Relaxed structures: Fm-3m RbF(100) on Fd-3m Ge(110)

3 cells of RbF(100) on 2 of Ge(110), with [011] along [1-10]; the film is strained by +1.2% and −4.5% in the plane and +0.9% along its normal. The learned potential PET-MAD placed the film on the substrate, for up to three pairs of terminations. DFT then relaxed up to 6 Å on each side of the interface, with the rest of the substrate held and the rest of the film rigid, and the same atoms of each slab alone.

The interface (21 F, 44 Ge, 4 H and 21 Rb atoms), relaxed in r2SCAN+rVV10:
90
Lattice="4.0008 0 0 0 11.316 0 0 0 56" pbc="T T F"
H 0.011 1.942 7.304
H 2.002 5.136 7.301
H 0.011 7.6 7.304
H 2.002 10.794 7.301
Ge 0.004 2.852 8.546
Ge 2.004 4.229 8.546
Ge 0.004 8.509 8.546
Ge 2.004 9.887 8.546
Ge 2.004 0.001 10.518
Ge 0.004 1.418 10.517
Ge 2.004 5.659 10.518
Ge 0.004 7.076 10.517
Ge 0.002 2.829 12.52
Ge 2.003 4.246 12.52
Ge 0.002 8.487 12.52
Ge 2.003 9.904 12.52
Ge 2 0 14.521
Ge 0 1.414 14.521
Ge 2 5.658 14.521
Ge 0 7.073 14.521
Ge 0 2.829 16.521
Ge 2 4.244 16.521
Ge 0 8.487 16.521
Ge 2 9.902 16.521
Ge 2 0 18.521
Ge 0 1.414 18.521
Ge 2 5.658 18.521
Ge 0 7.073 18.521
Ge 0 2.829 20.522
Ge 2 4.244 20.522
Ge 0 8.487 20.522
Ge 2 9.902 20.522
Ge 2 0 22.522
Ge 0 1.414 22.522
Ge 2 5.658 22.522
Ge 0 7.073 22.522
Ge 0.029 2.834 24.49
Ge 2.015 4.231 24.477
Ge 3.976 8.459 24.567
Ge 2.008 9.926 24.6
Ge 3.824 6.944 26.526
Ge 2.18 0.205 26.604
Ge 0.219 1.653 26.627
Ge 1.775 5.467 26.564
Ge 2.08 9.507 27.927
Ge 0.818 3.586 28.183
Ge 0.056 8.268 28.639
Ge 2.772 4.684 29.228
F 3.001 4.053 31.264
Rb 0.963 2.108 31.539
Rb 0.897 6.191 31.699
Rb 0.933 9.786 31.78
F 2.95 0.356 31.873
F 2.904 7.923 32.052
F 0.927 2.296 34.465
Rb 2.926 4.133 34.498
F 0.924 5.973 34.546
Rb 2.927 0.375 34.574
F 0.924 9.813 34.626
Rb 2.923 7.919 34.666
F 2.921 0.367 37.387
Rb 0.921 2.253 37.387
F 2.921 4.139 37.387
Rb 0.921 6.025 37.387
F 2.921 7.911 37.387
Rb 0.921 9.797 37.387
Rb 2.921 0.367 40.206
F 0.921 2.253 40.206
Rb 2.921 4.139 40.206
F 0.921 6.025 40.206
Rb 2.921 7.911 40.206
F 0.921 9.797 40.206
F 2.921 0.367 43.025
Rb 0.921 2.253 43.025
F 2.921 4.139 43.025
Rb 0.921 6.025 43.025
F 2.921 7.911 43.025
Rb 0.921 9.797 43.025
Rb 2.929 0.376 45.839
Rb 2.929 4.148 45.839
Rb 2.929 7.92 45.839
F 0.925 2.262 45.872
F 0.925 6.034 45.872
F 0.925 9.806 45.872
F 2.921 0.369 48.607
F 2.921 4.141 48.607
F 2.921 7.913 48.607
Rb 0.921 2.255 48.669
Rb 0.921 6.027 48.669
Rb 0.921 9.799 48.669

The strained slab of Fm-3m RbF(100) alone (21 F and 21 Rb atoms), relaxed in r2SCAN+rVV10:
42
Lattice="4.0008 0 0 0 11.316 0 0 0 30.24" pbc="T T F"
F 2.89 0.359 6.718
Rb 0.89 2.245 6.656
F 2.89 4.131 6.718
Rb 0.89 6.017 6.656
F 2.89 7.903 6.718
Rb 0.89 9.789 6.656
Rb 2.89 0.359 9.489
F 0.889 2.246 9.459
Rb 2.89 4.131 9.489
F 0.889 6.018 9.459
Rb 2.89 7.903 9.489
F 0.889 9.79 9.459
F 2.89 0.357 12.302
Rb 0.89 2.243 12.302
F 2.89 4.129 12.302
Rb 0.89 6.015 12.302
F 2.89 7.901 12.302
Rb 0.89 9.787 12.302
Rb 2.89 0.357 15.121
F 0.89 2.243 15.121
Rb 2.89 4.129 15.121
F 0.89 6.015 15.121
Rb 2.89 7.901 15.121
F 0.89 9.787 15.121
F 2.89 0.357 17.94
Rb 0.89 2.243 17.94
F 2.89 4.129 17.94
Rb 0.89 6.015 17.94
F 2.89 7.901 17.94
Rb 0.89 9.787 17.94
Rb 2.898 0.366 20.754
F 0.894 2.252 20.788
Rb 2.898 4.138 20.754
F 0.894 6.024 20.788
Rb 2.898 7.91 20.754
F 0.894 9.796 20.788
F 2.89 0.359 23.523
F 2.89 4.131 23.523
F 2.89 7.903 23.523
Rb 0.89 2.245 23.584
Rb 0.89 6.017 23.584
Rb 0.89 9.789 23.584
